Relaxed structures from a DFT study of the aqueous equilibrium [Ce(C2H4NO2)(H2O)7]²⁺ ⇌ [Ce(C2H4NO2)(OH)(H2O)5]⁺ + H2O + H⁺; ligand, in any protonation state: glycinate

They can include metastable forms and fragments. Learned potentials proposed many of the starting structures.

A dissolved species with 12 outer waters (2 C, 1 Ce, 42 H, 1 N and 21 O atoms, charge +2, doublet), relaxed in B3LYP-D4 in a continuum of water:
67
pbc="F F F"
Ce -0.224 -0.102 -0.294
N -4.252 0.325 -1.453
C -4.131 1.572 -0.694
C -3.069 1.512 0.395
O -2.454 0.4 0.574
O -2.829 2.541 1.062
H -4.897 0.464 -2.234
H -4.665 -0.406 -0.87
H -5.075 1.886 -0.213
H -3.842 2.384 -1.379
O -1.842 -0.585 -2.231
O 0.993 -1.843 -1.84
O 2.016 0.971 -1.075
O -0.75 2.09 -1.547
O -1.046 -2.487 0.348
O -0.125 1.852 1.486
O 1.357 -0.938 1.591
H -1.893 -1.549 -2.395
H -2.779 -0.265 -1.971
H 1.339 -1.343 -2.618
H 0.301 -2.454 -2.177
H 2.755 0.728 -0.467
H 1.955 1.957 -1.071
H -0.692 1.883 -2.51
H -0.05 2.759 -1.382
H -0.29 -3.002 0.715
H -1.787 -2.609 1.001
H -1.022 2.26 1.466
H 0.532 2.591 1.524
H 1.037 -0.608 2.466
H 1.365 -1.926 1.643
O -3.004 -2.814 2.178
H -2.812 -3.553 2.775
H -2.829 -1.993 2.706
O 1.784 3.789 1.646
H 1.634 4.563 2.209
H 2.624 3.36 1.966
O -0.632 1.023 -4.105
H -1.122 0.338 -3.593
H 0.298 0.709 -4.086
O 4.033 2.492 2.361
H 3.97 1.624 1.891
H 4.08 2.269 3.303
O 3.713 0.191 0.911
H 4.433 -0.447 0.794
H 2.935 -0.323 1.25
O 1.252 -3.631 1.336
H 1.937 -3.74 0.625
H 1.41 -4.32 1.998
O 0.187 0.31 3.699
H 0.625 0.72 4.459
H 0.073 1.023 3.022
O 2.947 -3.44 -0.744
H 2.294 -2.87 -1.22
H 3.091 -4.202 -1.325
O -1.313 -3.314 -2.22
H -1.355 -3.245 -1.236
H -1.568 -4.218 -2.456
O 1.486 3.637 -1.023
H 1.645 3.869 -0.074
H 1.924 4.315 -1.559
O 1.945 0.009 -3.613
H 2.158 0.464 -2.761
H 2.77 -0.032 -4.12
O -2.499 -0.379 3.243
H -2.462 -0.018 2.328
H -1.593 -0.225 3.586

A dissolved species (2 C, 1 Ce, 13 H, 1 N and 7 O atoms, charge +1, doublet), relaxed in B3LYP-D4 in a continuum of water:
24
pbc="F F F"
Ce -1.24 -0.303 -0.683
N 2.47 1.283 0.279
C 2.843 -0.043 0.781
C 1.833 -1.114 0.385
O 1.104 -0.887 -0.641
O 1.751 -2.155 1.075
H 2.577 1.324 -0.736
H 3.102 1.987 0.665
H 2.894 -0.013 1.879
H 3.833 -0.383 0.422
O -0.173 1.574 0.748
O -1.029 -2.326 0.928
O -1.173 1.772 -2.208
O -1.841 -1.419 -2.465
O -3.458 0.076 0.579
H -1.767 1.822 -2.974
H 0.84 1.536 0.615
H -1.953 -1.801 -3.343
H -4.2 -0.51 0.355
H -0.059 -2.453 1.071
H -1.196 2.652 -1.798
H -1.415 -2.217 1.812
H -3.425 0.085 1.55
H -0.318 1.514 1.704

A dissolved species (2 C, 1 Ce, 11 H, 1 N and 6 O atoms, charge +1, doublet), relaxed in B3LYP-D4 in a continuum of water:
21
pbc="F F F"
Ce -0.84 1.053 1.256
N 0.627 -1.134 -1.689
C 0.658 -0.005 -2.623
C -0.203 1.185 -2.2
O -0.852 1.103 -1.099
O -0.239 2.172 -2.958
H -0.309 -1.547 -1.663
H 1.253 -1.868 -2.024
H 0.341 -0.283 -3.644
H 1.694 0.361 -2.705
O -0.409 -0.08 3.547
O -2.147 -1.215 0.948
O 0.187 2.916 1.715
O 1.195 -0.27 0.74
H 0.394 0.18 4.027
H -0.407 -1.051 3.555
H -1.922 -1.714 0.146
H -2.109 -1.863 1.67
H 0.656 3.744 1.867
H 1.406 -1.006 1.334
H 1.025 -0.677 -0.2

A dissolved species (2 C, 1 Ce, 15 H, 1 N and 8 O atoms, charge +1, doublet), relaxed in B3LYP-D4 in a continuum of water:
27
pbc="F F F"
Ce -1.156 0.343 0.048
N 2.177 -1.544 -0.445
C 2.482 -0.87 -1.726
C 1.238 -0.329 -2.435
O 0.111 -0.484 -1.862
O 1.417 0.225 -3.535
H 3.032 -1.932 -0.031
H 1.523 -2.323 -0.581
H 3.161 -0.03 -1.519
H 2.999 -1.569 -2.397
O -0.978 -2.144 0.816
O 0.824 2.332 -0.392
O -2.224 2.702 -0.018
O -1.871 0.619 2.532
O 1.03 0.197 1.13
O -3.158 -0.364 -0.612
H 1.725 -0.845 0.277
H -0.33 -2.315 1.518
H -1.799 -2.565 1.114
H 0.633 3.169 0.056
H 1.195 1.734 0.308
H -1.758 3.434 0.417
H -3.153 2.792 0.247
H -2.828 0.602 2.693
H -1.5 -0.033 3.148
H 1.163 0.055 2.077
H -3.957 -0.858 -0.829

A dissolved species (2 C, 1 Ce, 13 H, 1 N and 7 O atoms, charge +1, doublet), relaxed in B3LYP-D4 in a continuum of water:
24
pbc="F F F"
Ce -0.944 0.645 0.763
N 1.15 -2.365 -1.235
C 1.772 -1.305 -2.035
C 1.581 0.077 -1.418
O 1.267 0.135 -0.183
O 1.721 1.087 -2.147
H 1.201 -3.251 -1.741
H 1.664 -2.501 -0.362
H 1.317 -1.294 -3.036
H 2.86 -1.449 -2.18
O -0.987 -0.826 2.884
O -1.285 -1.441 -0.591
O -3.068 1.174 0.711
O -0.063 2.505 2.325
O -0.547 2.379 -1.134
H -1.463 -0.48 3.656
H -0.125 -1.116 3.225
H -1.9 -2.14 -0.325
H -0.395 -1.892 -0.835
H -3.929 1.437 0.364
H 0.877 2.474 2.564
H -0.535 2.679 3.155
H 0.322 2.154 -1.545
H -0.49 3.312 -0.878

A dissolved species (2 C, 1 Ce, 17 H, 1 N and 9 O atoms, charge +1, doublet), relaxed in B3LYP-D4 in a continuum of water:
30
pbc="F F F"
Ce -1.019 0.549 0.647
N 4.217 -0.234 -2.198
C 3.25 0.663 -1.593
C 1.955 0.054 -1.048
O 1.128 0.871 -0.532
O 1.758 -1.189 -1.124
H 3.796 -0.737 -2.98
H 4.514 -0.944 -1.527
H 2.951 1.439 -2.318
H 3.716 1.206 -0.753
O -1.014 -1.212 -1.455
O -3.54 -0.088 0.248
O -2.045 -0.53 2.815
O -1.592 2.576 1.273
O 0.752 0.914 2.57
O -1.726 1.543 -1.698
O 0.413 -1.671 1.271
H -1.63 -1.371 3.065
H -1.82 0.754 -2.258
H -1.737 3.501 1.496
H -3.802 -0.047 -0.686
H -0.045 -1.388 -1.459
H -0.105 -2.49 1.258
H 1.085 0.027 2.786
H 0.392 1.262 3.4
H -1.43 -2.067 -1.265
H -2.998 -0.71 2.81
H -3.801 -0.975 0.544
H 0.962 -1.699 0.453
H -2.582 1.996 -1.741

A dissolved species (2 C, 1 Ce, 11 H, 1 N and 6 O atoms, charge +1, doublet), relaxed in B3LYP-D4 in a continuum of water:
21
pbc="F F F"
Ce 0.841 -0.317 0.306
N -1.628 0.476 -0.321
C -2.607 -0.6 -0.128
C -1.991 -1.984 -0.348
O -0.711 -2.057 -0.303
O -2.745 -2.958 -0.523
H -1.571 0.73 -1.311
H -1.924 1.322 0.171
H -3.497 -0.499 -0.77
H -2.958 -0.58 0.916
O 1.419 0.864 -1.959
O 0.677 -0.506 2.475
O 3.188 -1.403 0.05
O 1.034 2.194 0.864
H 0.815 2.832 0.166
H 0.712 -0.322 3.421
H 3.693 -1.219 -0.759
H 0.693 1.328 -2.407
H 0.574 2.511 1.658
H 2.167 1.482 -1.981
H 3.82 -1.295 0.779

A dissolved species (2 C, 1 Ce, 15 H, 1 N and 8 O atoms, charge +1, doublet), relaxed in B3LYP-D4 in a continuum of water:
27
pbc="F F F"
Ce -0.717 0.988 -0.369
N 0.696 -3.957 0.254
C 1.726 -3.22 -0.455
C 1.471 -1.735 -0.74
O 0.367 -1.23 -0.369
O 2.38 -1.095 -1.334
H -0.187 -3.919 -0.258
H 0.516 -3.533 1.165
H 2.676 -3.275 0.102
H 1.923 -3.697 -1.43
O -1.896 0.836 -2.207
O 1.517 1.388 -1.562
O -2.059 -0.813 0.983
O 0.552 1.381 1.915
O -0.303 3.57 -0.455
O -2.687 2.222 0.873
H -2.43 0.808 -3.009
H -1.461 -1.579 0.986
H 0.618 3.875 -0.449
H -3.518 1.722 0.914
H 1.12 2.167 1.955
H 1.95 0.481 -1.508
H -0.761 4.118 0.201
H -2.239 -0.62 1.917
H 1.115 0.648 2.211
H 2.123 2.006 -1.125
H -2.492 2.461 1.793

A dissolved species (2 C, 1 Ce, 15 H, 1 N and 8 O atoms, charge +1, doublet), relaxed in B3LYP-D4 in a continuum of water:
27
pbc="F F F"
Ce 0.445 -0.097 -0.275
N -1.757 1.272 0.418
C -2.926 0.854 -0.362
C -2.863 -0.622 -0.766
O -1.718 -1.188 -0.729
O -3.915 -1.181 -1.141
H -1.909 1.089 1.411
H -1.614 2.28 0.332
H -2.951 1.428 -1.303
H -3.882 1.041 0.154
O -0.4 -0.889 2.15
O 2.399 -1.439 1.012
O 1.328 1.748 1.357
O 1.028 -2.164 -1.759
O 0.124 1.243 -2.067
O 2.89 0.507 -1.131
H 0.156 -1.594 2.518
H -1.301 -1.249 2.162
H 2.736 -0.982 1.798
H 2.125 -2.313 1.333
H 0.725 2.068 2.047
H 1.676 2.549 0.934
H 1.828 -2.664 -1.53
H 0.327 -2.829 -1.853
H 0.806 1.375 -2.74
H 3.029 1.407 -1.465
H 3.613 0.351 -0.504

A dissolved species (2 C, 1 Ce, 17 H, 1 N and 9 O atoms, charge +1, doublet), relaxed in B3LYP-D4 in a continuum of water:
30
pbc="F F F"
Ce -0.697 -0.725 0.328
N 0.499 1.818 0.195
C 1.972 1.949 0.228
C 2.577 0.821 -0.617
O 3.024 -0.202 -0.008
O 2.511 0.924 -1.87
H 0.14 2.186 -0.689
H 0.094 2.406 0.926
H 2.306 1.855 1.268
H 2.311 2.923 -0.165
O -2.672 0.767 -0.497
O 1.24 -2.246 -0.556
O -1.514 -2.279 1.647
O 1.3 -0.677 2.036
O -1.541 0.758 2.321
O -0.087 -0.093 -2.252
O -1.972 -2.173 -1.424
H -1.855 -2.933 2.267
H -0.652 0.602 -2.621
H 2.086 -0.531 1.45
H -2.737 0.887 -1.458
H -2.034 -1.785 -2.311
H 2.03 -1.658 -0.507
H -2.229 0.31 2.838
H -2.87 -2.466 -1.205
H 0.823 0.277 -2.281
H 1.435 -1.543 2.448
H 1.143 -2.47 -1.495
H -1.903 1.637 2.127
H -2.729 1.66 -0.123

A dissolved species (2 C, 1 Ce, 13 H, 1 N and 7 O atoms, charge +1, doublet), relaxed in B3LYP-D4 in a continuum of water:
24
pbc="F F F"
Ce -0.896 0.965 -0.282
N 1.525 -2.667 0.365
C 0.116 -3.107 0.424
C -0.739 -1.901 0.06
O -0.691 -1.458 -1.129
O -1.35 -1.263 0.967
H 1.896 -2.785 -0.58
H 2.1 -3.248 0.977
H -0.121 -3.421 1.449
H -0.101 -3.942 -0.263
O -1.11 1.729 2.181
O -0.224 1.224 -2.756
O 1.434 0.081 0.669
O 0.521 3.156 -0.258
O -2.985 1.536 -0.554
H -0.284 1.83 2.68
H -1.608 2.547 2.341
H 0.526 0.683 -3.054
H -0.047 2.117 -3.092
H 2.201 0.49 0.241
H 1.588 -0.914 0.613
H 1.161 3.252 -0.981
H 1.016 3.362 0.551
H -3.928 1.732 -0.569

A dissolved species (2 C, 1 Ce, 11 H, 1 N and 6 O atoms, charge +1, doublet), relaxed in B3LYP-D4 in a continuum of water:
21
pbc="F F F"
Ce 1.058 -1.107 -0.442
N -1.952 1.134 0.488
C -1.603 2.191 -0.488
C -0.12 2.199 -0.868
O 0.619 1.266 -0.409
O 0.264 3.122 -1.606
H -1.721 0.137 0.106
H -2.953 1.17 0.711
H -2.195 2.025 -1.399
H -1.875 3.173 -0.077
O 1.794 -1.717 -2.458
O -1.245 -1.204 -0.499
O 0.805 -3.01 1.302
O 3.063 -0.537 1.143
H 1.542 -3.16 1.916
H 1.234 -1.853 -3.236
H -1.794 -1.968 -0.273
H 3.677 0.141 0.818
H -1.442 1.259 1.371
H 2.837 -0.261 2.046
H 0.007 -3 1.855

A dissolved species (2 C, 1 Ce, 13 H, 1 N and 7 O atoms, charge +1, doublet), relaxed in B3LYP-D4 in a continuum of water:
24
pbc="F F F"
Ce 0.91 -0.164 0.998
N -1.556 0.796 -1.831
C -2.564 1.433 -0.982
C -2.122 1.662 0.465
O -0.938 1.32 0.805
O -2.945 2.187 1.24
H -1.947 0.641 -2.763
H -0.753 1.417 -1.959
H -2.896 2.413 -1.369
H -3.458 0.791 -0.946
O 1.865 0.554 2.84
O 0.364 -2.356 2.237
O -0.638 -1.404 -0.635
O 2.704 -1.775 0.015
O 2.238 1.215 -0.718
H 2.154 0.803 3.725
H 1.033 -2.732 2.832
H 0.052 -3.099 1.696
H -0.23 -2.01 -1.271
H -1.012 -0.616 -1.178
H 3.056 -1.556 -0.863
H 2.453 -2.711 -0.037
H 2.165 2.181 -0.65
H 2.065 1.01 -1.651

A dissolved species (2 C, 1 Ce, 11 H, 1 N and 6 O atoms, charge +1, doublet), relaxed in B3LYP-D4 in a continuum of water:
21
pbc="F F F"
Ce 1.474 0.368 0.783
N -2.015 -0.392 -0.797
C -2.623 0.877 -0.389
C -1.845 1.638 0.685
O -2.342 2.696 1.114
O -0.732 1.153 1.093
H -2.574 -0.81 -1.544
H -2.032 -1.059 -0.022
H -2.685 1.541 -1.267
H -3.654 0.757 -0.012
O 2.696 2.17 0.695
O 0.514 -0.027 -1.46
O 3.309 -1.057 -0.344
O 0.605 -1.952 1.646
H 3.233 2.969 0.726
H -0.275 -2.212 1.328
H 3.189 -2.018 -0.411
H -0.492 -0.215 -1.274
H 1.162 -2.738 1.529
H 4.236 -0.928 -0.085
H 0.852 -0.762 -1.993

A dissolved species (2 C, 1 Ce, 15 H, 1 N and 8 O atoms, charge +1, doublet), relaxed in B3LYP-D4 in a continuum of water:
27
pbc="F F F"
Ce 0.172 -1.459 -0.072
N -0.986 3.309 1.098
C 0.468 3.16 1.368
C 0.963 1.752 1.053
O 0.114 0.929 0.602
O 2.176 1.526 1.263
H -1.211 3.116 0.112
H -1.305 4.264 1.31
H 0.647 3.391 2.427
H 1.009 3.891 0.753
O -0.698 -3.782 -0.917
O 1.428 -2.159 -2.457
O -2.493 -0.986 -0.222
O -0.344 -2.312 1.928
O -0.79 -0.721 -2.198
O 2.647 -0.988 0.47
H -1.07 -2.706 2.429
H -2.735 -0.147 0.2
H 2.212 -1.615 -2.627
H -0.831 -3.866 -1.874
H -0.638 0.206 -2.433
H 2.601 -0.037 0.776
H -1.546 2.658 1.666
H -2.154 -0.743 -1.129
H 3.237 -0.991 -0.3
H -1.523 -4.099 -0.517
H 0.65 -1.59 -2.709

A dissolved species (2 C, 1 Ce, 15 H, 1 N and 8 O atoms, charge +1, doublet), relaxed in B3LYP-D4 in a continuum of water:
27
pbc="F F F"
Ce -1.053 -0.474 -0.322
N 2.737 0.735 1.209
C 2.116 2.05 1.389
C 0.849 2.216 0.554
O 0.08 3.174 0.818
O 0.627 1.363 -0.363
H 3.146 0.659 0.275
H 3.509 0.626 1.87
H 1.838 2.176 2.446
H 2.789 2.89 1.135
O 0.59 -0.851 -2.378
O -0.857 -3.027 -0.852
O -2.224 1.834 0.071
O -2.586 -0.493 -2.415
O -2.6 -1.225 1.048
O 0.733 -1.048 1.364
H 0.759 -1.757 -2.679
H 1.467 -0.46 -2.24
H 0.022 -3.38 -1.065
H -1.201 -3.602 -0.151
H -2.883 1.85 0.782
H -1.509 2.463 0.346
H -2.251 -0.985 -3.182
H -3.494 -0.81 -2.286
H -3.2 -1.536 1.735
H 1.037 -1.947 1.556
H 1.559 -0.441 1.334

A dissolved species (2 C, 1 Ce, 15 H, 1 N and 8 O atoms, charge +1, doublet), relaxed in B3LYP-D4 in a continuum of water:
27
pbc="F F F"
Ce 0.571 -0.229 -0.762
N -0.961 0.034 2.946
C -2.313 -0.067 2.349
C -2.268 -0.739 0.978
O -1.176 -1.298 0.641
O -3.289 -0.672 0.261
H -0.992 0.548 3.833
H -0.571 -0.895 3.142
H -2.975 -0.637 3.018
H -2.721 0.946 2.241
O 3.287 0.177 -0.813
O -1.739 -0.125 -2.067
O 0.859 2.057 -2.025
O 1.23 -0.843 -3.254
O 0.568 1.135 1.103
O 1.957 -1.98 -0.138
H 1.133 1.889 1.32
H 1.263 2.776 -1.515
H 1.863 -2.393 0.733
H -2.442 -0.326 -1.409
H 3.171 -0.723 -0.409
H 2.145 -1.139 -3.38
H -0.279 0.542 2.259
H 1.373 2.009 -2.847
H 0.683 -1.53 -3.666
H -1.976 0.735 -2.448
H 3.598 0.747 -0.093

A dissolved species (2 C, 1 Ce, 17 H, 1 N and 9 O atoms, charge +1, doublet), relaxed in B3LYP-D4 in a continuum of water:
30
pbc="F F F"
Ce 0.493 0.452 0.959
N -1.384 -2.329 -1.483
C -1.191 -1.442 -2.651
C -1.052 0.015 -2.212
O -1.476 0.309 -1.053
O -0.51 0.814 -3.01
H -2.257 -2.11 -0.99
H -0.552 -2.183 -0.781
H -0.282 -1.757 -3.18
H -2.044 -1.536 -3.34
O 1.603 2.676 1.874
O 1.571 1.478 -1.208
O -1.098 2.561 0.358
O -1.91 -0.249 1.724
O 3.172 0.024 1.337
O 0.603 -1.694 0.089
O 1.15 -0.232 3.071
H 2.768 -0.261 2.193
H -1.8 2.725 1.006
H 0.879 -1.097 3.41
H 1.243 -2.368 0.356
H 0.905 1.432 -1.93
H 0.973 3.39 2.063
H -2.327 -0.395 0.856
H -1.427 -3.313 -1.769
H 3.47 -0.792 0.908
H 1.807 2.416 -1.129
H 2.134 2.586 2.681
H -1.502 1.985 -0.33
H -1.958 -1.105 2.179

A dissolved species (2 C, 1 Ce, 13 H, 1 N and 7 O atoms, charge +1, doublet), relaxed in B3LYP-D4 in a continuum of water:
24
pbc="F F F"
Ce 0.86 -1.037 -0.297
N -1.012 2.314 -0.274
C -0.213 2.913 0.819
C 0.468 1.874 1.714
O 1.089 2.309 2.701
O 0.357 0.647 1.394
H -1.459 3.049 -0.834
H -0.399 1.697 -0.94
H 0.562 3.549 0.368
H -0.86 3.551 1.437
O 0.207 -2.59 1.738
O 0.402 -3.242 -1.587
O 0.522 0.752 -1.736
O -1.806 -1.224 -0.427
O 3.049 -1.356 -0.32
H -2.255 -1.299 0.43
H 0.368 0.748 -2.691
H -0.36 -2.189 2.415
H 4.009 -1.423 -0.359
H 1.107 -3.576 -2.166
H -1.763 1.719 0.096
H -2.237 -0.476 -0.87
H -0.409 -3.283 -2.12
H -0.228 -3.427 1.508

A dissolved species (2 C, 1 Ce, 13 H, 1 N and 7 O atoms, charge +1, doublet), relaxed in B3LYP-D4 in a continuum of water:
24
pbc="F F F"
Ce -0.254 0.534 -0.321
N -0.521 -2.08 0.151
C 0.458 -2.87 -0.603
C 1.769 -2.11 -0.821
O 1.73 -0.838 -0.681
O 2.785 -2.751 -1.153
H -0.36 -2.184 1.156
H -1.467 -2.424 -0.022
H 0.683 -3.844 -0.137
H 0.052 -3.077 -1.606
O -1.314 2.926 0.042
O -2.252 0.19 1.331
O 1.601 2.185 -1.092
O -1.333 0.335 -2.221
O 0.832 0.768 2.083
H -0.976 3.432 0.798
H -1.829 0.27 -3.045
H -2.047 -0.245 2.174
H 1.597 3.068 -0.688
H 1.798 0.843 2.124
H -1.257 3.534 -0.712
H 2.512 1.863 -0.996
H -2.708 1.012 1.573
H 0.498 1.465 2.67

A dissolved species (2 C, 1 Ce, 15 H, 1 N and 8 O atoms, charge +1, doublet), relaxed in B3LYP-D4 in a continuum of water:
27
pbc="F F F"
Ce -0.064 0.271 -0.28
N 1.292 -1.227 1.459
C 0.853 -2.626 1.405
C -0.634 -2.75 1.063
O -1.196 -1.723 0.544
O -1.207 -3.837 1.27
H 1.093 -0.829 2.38
H 2.304 -1.166 1.336
H 1.4 -3.139 0.598
H 1.052 -3.182 2.335
O 2.486 1.146 -0.439
O -0.205 2.586 -1.569
O -2.413 1.214 0.559
O 1.206 -0.726 -1.883
O -1.814 -0.055 -2.21
O 0.356 1.988 1.676
H -0.128 3.373 -1.007
H -0.34 2.647 1.83
H -1.652 -0.824 -2.779
H 2.568 2.051 -0.778
H -3.134 0.565 0.557
H 0.955 -1.354 -2.574
H 2.555 0.567 -1.225
H -2.733 -0.148 -1.913
H -2.759 1.974 0.064
H 1.186 2.49 1.655
H -1.025 2.716 -2.073

A dissolved species (2 C, 1 Ce, 13 H, 1 N and 7 O atoms, charge +1, doublet), relaxed in B3LYP-D4 in a continuum of water:
24
pbc="F F F"
Ce -1.305 -0.71 0.177
N 2.599 -0.274 -0.655
C 2.311 1.05 -1.252
C 0.992 1.617 -0.728
O 0.502 1.076 0.311
O 0.462 2.55 -1.372
H 1.76 -0.954 -0.825
H 2.741 -0.2 0.359
H 2.252 0.934 -2.342
H 3.129 1.749 -1.021
O -3.079 -2.017 0.033
O -0.183 -1.746 2.275
O -2.045 1.192 -1.445
O 0.408 -1.702 -1.032
O -2.296 0.878 2.028
H 0.475 -2.61 -1.358
H -3.859 -2.577 -0.041
H -2.816 0.493 2.751
H -2.849 1.674 -1.197
H 0.787 -1.722 2.273
H 3.451 -0.68 -1.057
H -1.326 1.864 -1.469
H -0.445 -1.364 3.128
H -1.668 1.48 2.459

A dissolved species (2 C, 1 Ce, 11 H, 1 N and 6 O atoms, charge +1, doublet), relaxed in B3LYP-D4 in a continuum of water:
21
pbc="F F F"
Ce -0.502 -0.8 0.481
N -0.481 1.716 -0.39
C 0.505 2.516 0.345
C 0.674 2.04 1.791
O 0.237 0.865 2.067
O 1.245 2.788 2.605
H -0.329 1.797 -1.397
H -1.425 2.067 -0.214
H 1.489 2.397 -0.136
H 0.276 3.594 0.348
O -2.675 -0.772 0.692
O 1.893 -0.587 -0.586
O 0.145 -3.296 0.795
O -0.829 -1.126 -2.044
H 0.847 -3.663 0.235
H -3.634 -0.673 0.713
H 2.643 -0.531 0.028
H -0.078 -1.455 -2.564
H -1.589 -1.663 -2.317
H -0.562 -3.961 0.792
H 2.151 -1.253 -1.243

A dissolved species with 12 outer waters (2 C, 1 Ce, 39 H, 1 N and 20 O atoms, charge +1, doublet), relaxed in B3LYP-D4 in a continuum of water:
63
pbc="F F F"
Ce 0.191 -0.27 -0.1
N -1.888 1.387 0.27
C -3.06 0.991 -0.514
C -3.09 -0.511 -0.778
O -2.007 -1.157 -0.608
O -4.157 -1.033 -1.18
H -2.111 1.355 1.265
H -1.631 2.353 0.064
H -3.016 1.476 -1.502
H -4.015 1.291 -0.052
O -0.831 -0.804 2.371
O 1.512 -2.345 1.181
O 1.155 1.576 1.48
O 0.543 -2.177 -1.849
O 0.314 1.206 -1.879
O 2.924 -0.085 -0.401
H -0.005 -0.784 2.898
H -1.035 -1.757 2.252
H 1.794 -1.852 1.981
H 0.742 -2.896 1.456
H 0.518 2.128 1.996
H 1.523 2.197 0.801
H 1.445 -2.54 -1.703
H -0.084 -2.913 -1.635
H 0.623 0.789 -2.704
H 3.246 -0.031 0.513
H 3.181 -0.988 -0.698
O -1.204 -4.135 -1.02
H -2.139 -3.984 -1.327
H -0.99 -5.048 -1.267
O 4.231 2.109 -1.534
H 3.861 1.27 -1.173
H 5.044 2.262 -1.03
O -0.451 4.498 0.174
H -0.393 5.466 0.156
H 0.436 4.175 -0.112
O 1.751 3.108 -0.693
H 1.26 2.416 -1.231
H 2.691 3 -0.953
O 3.075 -2.783 -0.943
H 2.647 -2.855 -0.055
H 3.75 -3.475 -0.997
O 0.799 -0.633 -4.158
H 0.68 -1.266 -3.415
H 1.696 -0.8 -4.482
O -0.608 3.321 2.656
H -0.638 3.84 1.813
H -0.202 3.91 3.309
O -3.737 -3.633 -1.835
H -4.395 -4.163 -1.359
H -3.924 -2.689 -1.576
O -2.317 1.26 3.585
H -1.754 2.014 3.314
H -1.852 0.472 3.234
O -1.231 3.355 -2.451
H -1.12 3.864 -1.627
H -0.689 2.536 -2.284
O -0.923 -3.526 1.646
H -1.096 -3.806 0.712
H -1.093 -4.305 2.197
O 1.857 -0.469 3.175
H 2.37 -0.28 3.975
H 1.827 0.364 2.653

A dissolved species with 12 outer waters (2 C, 1 Ce, 39 H, 1 N and 20 O atoms, charge +1, doublet), relaxed in B3LYP-D4 in a continuum of water:
63
pbc="F F F"
Ce 0.301 -0.024 -0.811
N -1.632 1.583 0.069
C -2.888 1.454 -0.671
C -3.094 0.055 -1.246
O -2.059 -0.679 -1.378
O -4.25 -0.29 -1.58
H -1.776 1.379 1.059
H -1.287 2.542 0.005
H -2.868 2.138 -1.535
H -3.773 1.722 -0.072
O -0.795 -1.167 1.287
O 2.13 -1.583 0.456
O 1.509 1.874 0.483
O 0.551 -1.979 -2.49
O -0.04 1.395 -2.651
O 2.753 0.152 -1.838
H -0.26 -1.863 1.733
H -1.729 -1.503 1.269
H 2.848 -0.963 0.722
H 1.83 -2.038 1.276
H 1.037 2.274 1.261
H 1.785 2.634 -0.09
H 1.347 -2.521 -2.273
H -0.221 -2.582 -2.398
H -0.702 1.146 -3.311
H 2.779 0.927 -2.443
H 3.401 0.334 -1.133
O 2.248 2.349 -3.379
H 2.36 2.529 -4.324
H 1.301 2.004 -3.241
O -4.667 -2.875 -0.833
H -4.571 -1.969 -1.222
H -3.997 -3.398 -1.306
O -0.584 3.911 -1.743
H -0.439 2.992 -2.094
H 0.309 4.182 -1.464
O 0.985 -2.755 2.641
H 0.947 -3.699 2.85
H 1.026 -2.266 3.505
O -3.356 -2.02 1.447
H -3.829 -2.395 0.663
H -3.46 -2.679 2.148
O 0.234 2.886 2.641
H -0.213 2.068 2.976
H -0.487 3.47 2.362
O 0.906 -1.173 4.84
H 0.307 -0.498 4.439
H 1.731 -0.702 5.031
O 2.248 3.913 -1.173
H 3.057 4.412 -0.986
H 2.391 3.461 -2.042
O 2.824 -3.245 -1.59
H 2.668 -2.722 -0.765
H 2.717 -4.172 -1.331
O -1.849 -3.297 -1.965
H -2.058 -2.359 -1.717
H -1.67 -3.743 -1.123
O -0.811 0.501 3.462
H -0.863 -0.067 2.65
H -1.71 0.523 3.823
O 3.846 0.515 0.787
H 3.076 1.129 0.867
H 4.484 0.771 1.469

A dissolved species with 12 outer waters (2 C, 1 Ce, 41 H, 1 N and 21 O atoms, charge +1, doublet), relaxed in B3LYP-D4 in a continuum of water:
66
pbc="F F F"
Ce -0.001 -0.557 0.001
N 0.323 -2.231 -2.05
C 0.44 -3.631 -1.638
C 1.059 -3.78 -0.249
O 1.054 -2.736 0.497
O 1.498 -4.891 0.103
H 1.183 -1.932 -2.515
H -0.422 -2.125 -2.74
H -0.567 -4.074 -1.572
H 1.014 -4.246 -2.35
O 1.07 1.249 1.621
O -1.951 1.159 0.648
O 1.673 2.52 -0.756
O -2.213 -1.841 -0.473
O -0.244 0.899 -1.874
O -0.729 -1.097 2.514
O 2.475 -0.189 -0.697
H 0.359 1.659 2.17
H 1.348 1.924 0.963
H -1.667 1.685 1.434
H -2.095 1.813 -0.077
H 0.929 2.079 -1.247
H 1.779 3.402 -1.138
H -2.531 -1.39 -1.292
H -2.866 -1.632 0.221
H 0.219 0.758 -2.722
H -0.016 -1.681 2.886
H -0.704 -0.291 3.053
H 2.589 0.782 -0.709
H 3.168 -0.554 -0.084
O 2.861 -0.188 3.101
H 2.246 0.42 2.62
H 3.247 0.329 3.823
O -2.489 -0.344 -2.759
H -1.705 0.189 -2.44
H -3.218 0.288 -2.848
O -1.069 2.27 2.982
H -1.754 1.835 3.546
H -1.109 3.236 3.173
O 0.916 0.351 -4.486
H 1.021 1.055 -5.143
H 0.156 -0.201 -4.8
O -1.155 4.974 3.511
H -1.237 5.516 2.711
H -0.341 5.291 3.934
O -3.055 0.876 4.305
H -3.369 0.321 3.557
H -3.822 1.408 4.564
O 4.26 -1.248 1.017
H 3.886 -0.864 1.848
H 5.154 -0.881 0.943
O -1.25 -1.219 -5.051
H -1.813 -0.922 -4.294
H -1.756 -1.005 -5.849
O 3.078 -0.967 -3.333
H 2.362 -0.5 -3.818
H 2.947 -0.69 -2.401
O -3.451 -0.732 1.974
H -2.618 -1.147 2.278
H -3.114 0.025 1.441
O 1.423 -2.597 3.182
H 1.427 -2.793 2.212
H 2.007 -1.813 3.269
O -2.006 2.825 -1.551
H -1.565 3.665 -1.357
H -1.27 2.184 -1.788
